Relaxed structures: amorphous Al54Si30Y16 oxynitride with 20% N

A learned potential made each cell by melting and quenching, and DFT then relaxed it at 0 K.

A cell of the glass, with its volume free (Al22N12O48Si12Y6), relaxed in r2SCAN+rVV10:
100
Lattice="10.7382 0 0 0 10.7382 0 0 0 10.7382" pbc="T T T"
O 9.965 5.18 0.093
Si 5.697 9.876 0.241
O 3.216 2.206 0.341
Si 9.945 2.214 0.261
O 5.41 3.202 0.51
Al 1.972 3.445 0.636
Al 10.64 6.673 0.591
Al 2.817 9.358 0.606
N 6.458 0.566 0.671
O 3.473 7.707 0.686
O 9.324 0.684 0.767
O 4.201 10.42 0.769
Al 4.79 1.529 0.999
O 7.739 4.641 1.125
O 9.722 8.015 1.208
O 5.911 8.492 1.206
O 5.064 5.813 1.26
Al 6.065 4.45 1.522
O 1.346 6.217 1.534
Si 7.85 0.564 1.608
Si 4.724 7.305 1.701
O 10.092 2.821 1.792
O 1.593 9.362 1.826
O 1.64 3.839 2.313
O 7.947 9.819 2.297
O 1.472 1.005 2.605
O 7.606 1.773 2.693
Al 9.159 8.557 2.742
O 4.559 1.612 2.84
Si 1.252 5.394 2.941
Al 6.508 8.578 3.014
Al 0.673 2.511 3.103
Y 8.697 3.88 3.101
O 6.176 3.939 3.214
Si 1.242 10.124 3.213
N 4.816 7.59 3.344
O 10.409 5.29 3.463
Al 6.102 2.206 3.601
N 7.865 7.5 3.562
Al 3.007 1.256 3.656
N 10.486 9.506 3.712
O 6 9.895 4.093
O 10.192 2.317 4.27
N 2.123 5.825 4.272
N 2.478 10.358 4.431
O 2.324 2.627 4.467
Y 4.269 5.62 4.647
O 6.335 1.444 5.144
Y 4.278 8.945 5.204
O 8.356 3.651 5.332
Al 8.066 7.098 5.267
Si 9.848 9.545 5.296
O 8.359 10.275 5.295
Si 6.792 10.651 5.32
Y 0.395 6.026 5.702
O 9.563 7.933 5.678
Al 9.843 2.772 5.891
O 5.564 4.121 5.867
Al 2.058 3.149 6.145
Al 1.812 10.671 6.206
O 0.442 3.878 6.287
Si 7.161 4.154 6.357
N 4.112 7.047 6.384
N 0.02 10.36 6.431
N 7.572 5.838 6.487
O 6.111 9.905 6.609
O 3.232 4.281 6.822
O 2.049 1.547 6.918
O 1.258 7.469 7.084
O 2.98 9.639 7.054
O 9.485 1.752 7.249
Al 5.12 3.325 7.538
Al 2.88 7.954 7.506
N 6.951 3.078 7.634
Al 3.97 5.723 7.685
Si 9.867 0.041 7.885
O 9.752 6.329 7.898
Si 8.123 6.417 8.023
O 7.567 7.923 8.105
Al 6.918 9.52 8.166
O 8.141 0.139 8.341
Al 8.165 2.064 8.441
Al 0.084 7.614 8.383
O 9.968 9.154 8.56
O 4.162 2.349 8.688
O 4.963 4.732 8.712
O 3.255 6.859 8.858
Y 2.193 1.247 9.134
O 10.691 0.674 9.153
O 7.755 5.497 9.328
O 5.737 9.497 9.443
N 8.768 2.905 9.999
Al 4.248 3.652 9.956
N 0.866 7.453 10.016
O 2.06 10.033 9.975
Si 8.543 4.563 10.41
Al 2.42 6.522 10.408
O 0.768 2.499 10.536
O 2.79 4.706 10.458
Y 10.707 9.613 10.582

A cell of the glass, with its volume free (Al21N12O48Si12Y7), relaxed in r2SCAN+rVV10:
100
Lattice="10.7308 0 0 0 10.7308 0 0 0 10.7308" pbc="T T T"
O 3.324 3.689 0.086
N 2.013 0.961 0.245
N 10.425 2.708 0.274
O 6.052 3.792 0.702
Y 5.561 9.202 0.666
Al 3.068 2.192 0.984
Al 2.984 5.307 0.982
Si 1.879 10.192 0.971
O 1.229 5.217 1.332
O 2.836 7.195 1.429
Al 0.425 3.662 1.633
O 7.247 1.749 1.747
O 4.605 1.8 1.705
Al 9.809 9.683 1.714
O 3.429 9.953 1.678
Si 5.903 2.745 1.896
N 0.852 9.662 2.224
O 1.996 2.794 2.34
Y 0.754 7.199 2.443
O 3.944 5.18 2.48
O 5.407 7.978 2.522
O 9.355 8.149 2.609
O 7.129 10.004 2.604
O 9.362 0.427 2.651
Si 7.79 0.724 2.953
O 10.088 3.929 2.978
Al 4.071 6.955 2.961
Si 3.442 10.099 3.314
O 5.924 3.361 3.415
Al 6.103 9.081 3.673
Si 2.323 2.331 3.894
O 3.024 8.568 3.947
O 4.915 10.343 3.928
N 2.669 0.669 4.105
Al 4.614 4.509 4.061
Y 0.271 0.02 4.3
O 7.507 1.409 4.336
Al 9.248 7.865 4.411
Si 10.717 3.948 4.458
O 1.092 5.159 4.501
O 4.584 6.264 4.545
O 0.265 7.571 4.548
O 0.823 2.471 4.567
O 3.396 3.289 4.62
Al 6.536 2.637 5.202
O 6.464 8.395 5.199
O 9.155 9.426 5.185
O 8.464 6.493 5.262
O 5.602 4.195 5.662
Al 0.863 6.396 5.727
Al 3.858 0.552 5.804
N 9.683 4.028 5.764
Al 2.779 8.713 5.76
O 1.495 9.84 6.048
Y 6.146 6.337 6.138
N 10.118 0.813 6.299
N 5.35 1.492 6.262
O 2.355 7.137 6.356
O 4.214 9.577 6.408
Si 9.11 5.481 6.452
Si 9.061 10.233 6.633
Al 6.016 9.279 6.659
Al 9.548 2.486 6.822
N 7.664 2.573 6.814
O 2.639 1.406 6.85
Y 3.94 3.269 7.011
Al 1.102 0.518 7.106
N 7.393 10.43 7.113
O 2.414 4.733 7.226
N 10.432 6.306 7.162
Si 6.692 1.253 7.338
O 7.791 5.265 7.426
Si 2.785 6.202 7.712
O 4.385 6.459 7.776
O 6.288 7.972 7.827
O 9.667 9.371 7.891
Al 7.169 3.701 8.233
N 10.484 2.543 8.439
O 5.459 4.076 8.602
O 0.872 0.093 8.773
Si 0.149 6.453 8.819
O 6.528 1.662 8.91
N 1.846 6.754 9.011
Al 5.203 7.216 9.219
Y 7.977 8.599 9.242
Al 0.066 9.38 9.414
O 8.265 3.559 9.606
Si 9.917 3.609 9.636
O 10.366 5.154 9.633
O 10.143 7.687 9.632
Al 0.675 1.559 9.829
O 4.158 8.539 9.811
Al 4.916 4.327 10.241
Al 2.728 7.7 10.345
Y 8.122 1.35 10.403
O 4.225 5.96 10.385
O 6.528 7.475 10.367
O 7.085 10.194 10.36
O 1.558 9.029 10.535
O 9.699 10.108 10.699

A cell of the glass, with its volume free (Al22N12O48Si12Y6), relaxed in r2SCAN+rVV10:
100
Lattice="10.5432 0 0 0 10.5432 0 0 0 10.5432" pbc="T T T"
Si 7.642 4.993 0.159
Y 0.721 10.015 0.164
O 2.54 0.941 0.334
O 6.73 9.658 0.262
Si 10.354 4.091 0.477
Al 3.556 7.688 0.606
O 2.742 6.104 0.661
N 3.269 3.395 0.935
O 9.674 8.15 0.923
Al 5.845 8.627 1.332
O 0.469 2.845 1.417
Al 7.179 0.544 1.48
Y 5.683 3.329 1.596
Si 3.056 4.884 1.733
O 7.332 5.042 1.817
O 10.139 5.088 1.789
O 8.745 10.243 1.966
O 4.275 8.207 2.1
Y 2.514 1.664 2.441
O 6.97 7.822 2.441
O 4.47 5.184 2.495
Al 8.676 8.292 2.496
N 1.175 10.092 2.48
O 5.866 10.306 2.501
O 7.314 2.057 2.605
Al 8.719 5.302 2.82
O 1.858 4.974 2.871
Al 0.415 3.771 2.969
O 4.614 2.026 3.088
Al 10.046 10.458 3.143
O 9.288 6.812 3.401
Si 5.071 0.567 3.676
O 9.254 3.895 3.74
Y 5.3 6.887 3.697
Si 2.103 9.661 3.837
O 3.519 10.486 3.768
Al 8.299 2.424 3.971
O 1.375 2.697 4.028
O 9.655 1.284 4.076
O 9.381 9.104 4.103
Y 0.821 6.557 4.239
O 2.489 8.109 4.294
O 5.862 0.595 5.06
O 6.564 5.826 5.062
O 1.227 10.189 5.095
O 0.64 4.86 5.528
O 5.064 8.479 5.539
Al 1.366 3.246 5.69
Si 9.315 8.643 5.7
Al 9.595 1.114 5.82
N 8.062 2.245 5.827
O 3.405 6.262 5.917
Al 3.42 8.017 5.89
O 7.79 8.013 5.943
O 10.375 7.463 6.022
Si 7.151 6.455 6.426
Al 6.531 1.36 6.479
O 0.592 1.72 6.548
N 9.414 10.042 6.648
Al 1.698 0.019 6.745
O 3.152 1.006 6.68
N 2.797 3.683 6.73
O 8.301 5.383 6.914
Al 6.227 8.807 6.884
O 5.285 2.546 7.014
Al 8.344 3.602 7.038
O 2.625 8.95 7.094
Si 3.248 5.257 7.203
Si 3.685 2.361 7.264
Y 10.516 5.642 7.532
O 9.945 3.533 7.734
N 6.278 7.148 7.699
N 6.87 10.444 7.742
O 4.604 5.062 8.12
O 2.163 6.026 8.169
Si 8.596 10.259 8.158
Al 0.181 2 8.343
O 7.248 3.047 8.274
O 1.366 0.031 8.527
Al 5.574 3.551 8.713
Al 2.855 9.465 8.796
N 9.269 1.044 9.015
O 3.946 2.517 8.981
O 4.432 10.062 9.044
O 10.493 7.219 9.144
O 8.681 8.908 9.074
Al 5.624 6.305 9.17
O 1.406 2.673 9.334
Al 5.973 0.088 9.523
Al 8.029 2.274 9.697
Al 1.55 6.572 9.816
O 0.649 5.017 10.017
Si 9.191 7.678 9.988
N 6.113 4.708 10.067
N 2.211 8.374 10.14
Si 2.739 2.418 10.182
O 8.108 6.481 10.166
O 5.149 7.463 10.419
N 6.515 1.629 10.535
N 8.794 3.755 10.466

A cell of the glass, with its volume free (Al21N12O48Si12Y7), relaxed in r2SCAN+rVV10:
100
Lattice="10.5452 0 0 0 10.5452 0 0 0 10.5452" pbc="T T T"
O 1.278 3.79 0.132
N 9.916 1.901 0.306
Si 3.178 8.891 0.432
O 4.269 2.404 0.455
Al 3.011 1.274 0.641
N 5.219 5.032 0.694
Si 5.64 0.006 0.833
Si 5.528 3.323 0.801
O 6.253 8.926 0.828
O 1.589 8.592 0.851
Si 0.587 2.772 1.14
Al 3.563 5.87 1.103
N 3.942 10.293 1.058
Y 8.803 0.037 1.154
O 10.173 5.706 1.185
O 4.002 7.649 1.216
O 9.413 8.245 1.208
Al 8.463 6.509 1.502
O 1.753 1.755 1.735
N 6.772 0.656 1.885
O 7.869 4.777 1.946
Al 5.455 8.105 2.257
O 5.887 3.25 2.432
O 2.122 5.855 2.384
O 0.086 3.379 2.549
Al 6.104 5.161 2.513
O 6.752 6.924 2.495
Al 9.44 4.639 2.718
Y 0.539 7.4 2.655
O 10.149 0.175 2.787
O 4.398 5.657 2.963
O 9.284 6.381 3.357
Al 6.663 0.006 3.604
Si 2.989 5.18 3.641
N 5.407 9.202 3.659
Al 7.062 3.142 3.754
O 2.624 3.629 3.929
Y 1.207 1.856 3.973
O 8.781 3.625 4.125
O 8.159 9.551 4.079
Si 9.714 10.03 4.178
O 2.244 10.365 4.171
O 6.486 4.747 4.371
Al 3.937 9.876 4.425
O 0.142 8.72 4.532
O 7.059 1.535 4.593
Y 7.444 7.059 4.772
O 10.18 0.671 5.214
O 4.53 0.755 5.239
N 2.748 5.748 5.207
O 3.169 8.434 5.367
Al 1.579 9.338 5.498
Si 9.278 4.069 5.651
N 0.346 3.809 5.884
Al 2.351 3.951 5.851
Si 3.691 6.928 5.894
O 2.216 2.03 6.005
O 8.647 5.54 6.046
N 5.399 6.888 6.099
O 4.279 3.264 6.203
Al 7.587 1.465 6.297
Si 3.786 1.699 6.328
O 8.264 3.081 6.572
Y 5.973 4.556 6.631
O 8.025 7.969 6.713
Al 10.328 0.436 7.001
N 8.487 0.126 7.103
N 1.205 9.843 7.179
O 6.375 1.721 7.57
O 3.346 7.03 7.555
Si 7.74 9.299 7.571
O 5.994 9.512 7.626
Al 0.589 3.522 7.721
O 2.17 4.323 7.702
Al 5.053 7.804 7.704
N 3.9 0.799 7.809
N 10.496 1.846 8.185
Y 8.932 6.419 8.158
Si 5.479 0.545 8.256
O 7.34 4.916 8.423
Al 2.509 10.274 8.368
O 4.793 4.894 8.487
Al 3.169 5.488 8.552
O 10.122 4.571 8.814
Y 8.387 3.005 9.033
O 8.093 8.776 9.087
O 5.699 7.219 9.179
O 0.115 7.021 9.431
O 3.281 8.98 9.353
Si 0.262 1.075 9.646
Al 6.089 5.419 9.631
O 5.955 0.356 9.792
O 1.914 0.811 9.792
O 10.235 10.081 9.851
Al 6.937 7.996 10.095
Al 0.638 5.403 10.222
O 2.511 5.901 10.151
O 6.772 3.062 10.364
O 7.702 6.48 10.43
Al 0.08 8.458 10.382

A cell of the glass, with its volume free (Al22N12O48Si12Y6), relaxed in r2SCAN+rVV10:
100
Lattice="10.6832 0 0 0 10.6832 0 0 0 10.6832" pbc="T T T"
O 5.634 0.415 0.131
O 3.631 3.029 0.229
Si 9.356 9.119 0.328
O 9.637 2.514 0.423
Al 0.439 6.792 0.386
N 2.113 7.426 0.761
O 8.214 8.106 0.884
Y 0.617 1.136 1.202
O 2.61 4.869 1.428
Si 6.818 4.696 1.521
Al 5.628 7.634 1.557
O 9.883 9.968 1.663
Al 5.88 0.142 1.826
O 5.359 4.199 1.809
Al 8.614 2.305 1.897
Si 2.747 6.442 1.887
O 10.156 6.804 1.928
O 7.558 0.741 2.018
Al 3.724 3.524 1.983
O 6.976 6.374 1.974
O 2.186 10.348 2.125
O 2.267 2.227 2.323
O 7.935 3.823 2.264
Si 8.516 7.2 2.294
O 4.529 1.09 2.412
O 4.288 6.752 2.354
O 5.678 9.172 2.574
Si 3.009 0.884 2.867
O 9.91 1.604 2.938
Al 8.602 10.256 2.942
O 1.904 6.583 3.33
O 8.236 8.538 3.331
Al 0.002 6.265 3.698
O 8.783 6.277 3.699
O 3.797 3.874 3.771
Y 1.738 8.984 3.861
O 0.153 4.578 4.107
O 6.135 2.39 4.18
O 2.809 0.521 4.449
Al 5.315 8.966 4.431
O 8.267 0.368 4.532
Y 3.96 6.236 4.571
O 3.645 8.434 4.594
Al 9.837 1.165 4.666
Si 5.014 3.384 4.728
O 0.143 7.692 4.837
O 0.032 10.31 4.796
Al 7.865 7.224 4.866
O 6.079 7.384 4.933
Al 6.753 1.062 5.148
O 5.623 4.841 5.203
O 5.692 10.411 5.226
Si 0.254 3.687 5.414
O 1.653 2.848 5.492
Al 2.832 1.553 5.85
N 9.689 2.581 5.819
Al 10.059 8.979 5.828
O 8.1 5.763 6.124
O 8.375 8.42 6.059
N 4.307 2.686 6.172
O 3.151 5.807 6.527
Al 6.4 5.551 6.593
O 0.377 4.717 6.715
N 7.074 1.941 6.779
Si 8.658 2.522 7.201
Al 9.497 5.376 7.248
Si 5.583 2.603 7.356
Y 2.464 3.903 7.401
O 2.237 1.212 7.483
N 10.453 9.389 7.551
O 6.03 4.175 7.731
Al 8.03 7.767 7.702
Al 3.035 6.671 8.024
N 9.59 6.889 8.149
O 9.034 1.285 8.2
N 6.657 6.516 8.226
O 4.248 7.925 8.219
N 8.84 3.934 8.318
O 6.799 8.962 8.397
O 1.692 7.683 8.459
Si 0.077 8.027 8.525
N 5.161 1.814 8.702
Al 9.939 10.613 8.716
Y 6.894 0.418 8.912
Si 1.824 1.324 9.047
Al 7.208 4.825 8.959
Si 5.718 7.787 8.985
O 2.979 5.253 9.086
N 1.334 2.933 9.389
O 0.601 0.431 9.67
Al 10.24 3.621 9.813
O 2.963 0.574 9.999
O 8.722 10.207 9.981
Y 3.072 8.853 10.133
N 10.572 8.329 10.203
Al 4.409 1.6 10.271
Al 2.284 4.274 10.399
O 0.423 5.097 10.446
O 7.171 4.72 10.63
N 5.202 8.016 10.556

A cell of the glass, with its volume free (Al22N12O48Si12Y6), relaxed in r2SCAN+rVV10:
100
Lattice="10.5369 0 0 0 10.5369 0 0 0 10.5369" pbc="T T T"
Al 3.88 0.513 0.056
O 3.615 2.269 0.071
O 9.941 9.662 0.084
O 6.625 5.336 0.167
N 0.664 7.616 0.256
O 5.111 7.708 0.448
Si 9.253 0.575 0.491
O 0.839 4.166 0.476
Al 6.591 8.732 0.465
O 2.527 9.926 0.538
O 8.087 7.554 0.759
O 4.232 4.775 0.881
O 6.134 2.62 1.037
Si 4.593 3.188 1.018
O 8.706 4.316 1.19
O 7.863 10.383 1.215
Al 6.193 0.887 1.403
Al 7.814 5.857 1.362
N 10.103 1.538 1.552
Al 10.111 3.379 1.552
O 4.466 0.513 1.852
Si 0.644 7.404 1.972
Y 3.729 8.648 1.954
O 2.153 6.82 2.295
O 6.121 8.906 2.27
Y 2.372 4.557 2.398
O 3.979 2.994 2.504
O 9.906 6.538 2.507
Al 7.521 9.761 2.975
O 6.916 0.869 3.136
O 0.191 3.978 3.097
N 7.134 6.062 3.078
O 0.462 8.725 3.066
Al 3.644 1.358 3.231
Y 0.64 0.708 3.317
Al 6.185 7.623 3.603
O 2.827 10.187 3.573
O 2.089 2.235 3.774
O 6.601 3.298 3.898
Al 8.866 6.68 3.945
Si 7.078 4.786 4.234
N 4.407 7.678 4.178
N 7.72 8.488 4.228
Si 6.425 1.771 4.444
O 9.711 2.079 4.52
N 4.804 1.361 4.628
Si 9.957 3.705 4.553
O 2.999 4.744 4.556
N 8.687 4.85 4.849
Si 0.331 8.584 4.803
Al 3.284 9.035 4.86
Al 4.086 6.036 5.022
O 10.272 10.129 5.023
O 5.877 5.442 5.215
Al 2.148 3.271 5.271
N 9.798 7.433 5.423
O 1.801 8.294 5.37
O 7.417 1.399 5.639
O 0.581 4.075 5.661
Al 9.109 0.842 5.844
Al 8.297 8.451 5.977
Si 4.015 1.182 6.083
O 3.646 10.062 6.284
N 2.655 2.05 6.502
O 4.086 6.065 6.798
O 7.047 7.378 6.841
O 8.346 9.945 6.848
Al 5.911 5.755 6.997
O 5.246 1.568 7.127
O 9.825 1.758 7.119
Y 10.019 5.784 7.089
O 6.483 4.166 7.498
Si 5.405 3.01 7.97
O 5.199 9.025 8.002
Al 3.481 9.504 7.995
Al 3.223 5.256 8.149
Y 6.953 0.366 8.321
N 3.924 3.633 8.348
Si 6.358 7.939 8.259
Al 2.752 2.164 8.376
N 1.38 5.398 8.43
O 9.572 7.283 8.518
Si 10.306 1.426 8.586
O 5.821 6.48 8.674
O 2.188 8.525 8.708
O 0.768 0.193 8.779
O 3.443 0.522 8.826
O 1.026 2.645 8.913
O 9.585 4.325 8.891
O 6.276 2.271 9.107
O 7.34 8.744 9.276
Si 0.597 4.211 9.376
Al 1.783 6.941 9.467
N 8.882 1.394 9.58
O 3.425 6.306 9.57
Y 7.72 3.644 9.856
Al 1.176 9.498 9.979
Al 9.38 7.962 10.102
Al 5.021 6.06 10.363
O 5.709 10.426 10.446
